Relaxed crystal structures

Sm6NpO12 (R-3), relaxed in r2SCAN:
{"group": "R-3", "cell": {"a": 10.137, "c": 9.628}, "sites": [["Sm", "18f", 0.0415, 0.2538, 0.6426], ["Np", "3a", 0, 0, 0], ["O", "18f", 0.0338, 0.2232, 0.4006], ["O", "18f", 0.0401, 0.1928, 0.8899]]}

Ho6NpO12 (R-3), relaxed in r2SCAN:
{"group": "R-3", "cell": {"a": 9.849, "c": 9.303}, "sites": [["Ho", "18f", 0.0381, 0.2517, 0.6411], ["Np", "3a", 0, 0, 0], ["O", "18f", 0.0308, 0.2206, 0.3981], ["O", "18f", 0.0367, 0.1961, 0.8866]]}

Ac6NpO12 (R-3), relaxed in r2SCAN:
{"group": "R-3", "cell": {"a": 10.79, "c": 10.315}, "sites": [["Ac", "18f", 0.046, 0.2535, 0.6489], ["Np", "3a", 0, 0, 0], ["O", "18f", 0.0379, 0.2273, 0.4047], ["O", "18f", 0.0407, 0.1828, 0.8953]]}

Mn6SbO12 (R-3), relaxed in r2SCAN:
{"group": "R-3", "cell": {"a": 8.754, "c": 17.899}, "sites": [["Mn", "18f", 0.0042, 0.7682, 0.4327], ["Mn", "18f", 0.0585, 0.8008, 0.9117], ["Sb", "6c", 0, 0, 0.2756], ["O", "18f", 0.0025, 0.1938, 0.6689], ["O", "18f", 0.0106, 0.2278, 0.4548], ["O", "18f", 0.0434, 0.8373, 0.7883], ["O", "18f", 0.0456, 0.8452, 0.0744]]}

Ti6VO12 (R-3), relaxed in r2SCAN:
{"group": "R-3", "cell": {"a": 8.955, "c": 8.194}, "sites": [["Ti", "18f", 0.04, 0.2564, 0.647], ["V", "3a", 0, 0, 0], ["O", "18f", 0.0214, 0.206, 0.8814], ["O", "18f", 0.0286, 0.2064, 0.387]]}
